Relaxed structures from a DFT study of gaseous MnI3; name: manganese triiodide

They can include metastable forms and fragments. An ion may have rearranged or come apart. Learned potentials proposed many of the starting structures.

The neutral form of MnI3 (3 I and 1 Mn atoms, quintet), relaxed in ωB97X-D3(BJ):
4
pbc="F F F"
Mn -0.192 -0.149 0.323
I 1.039 -0.873 -1.867
I 0.538 2.104 -0.781
I -1.385 -1.082 2.325

The cation of MnI3 (3 I and 1 Mn atoms, charge +1, sextet), relaxed in ωB97X-D3(BJ):
4
pbc="F F F"
Mn -0.303 -0.221 0.481
I 1.031 -0.63 -1.919
I 0.748 1.86 -1.036
I -1.477 -1.01 2.474

The anion of MnI3 (3 I and 1 Mn atoms, charge -1, sextet), relaxed in ωB97X-D3(BJ):
4
pbc="F F F"
Mn -0.005 0.002 0
I 1.037 -1.507 -1.856
I -0.011 2.596 -0.286
I -1.021 -1.09 2.142
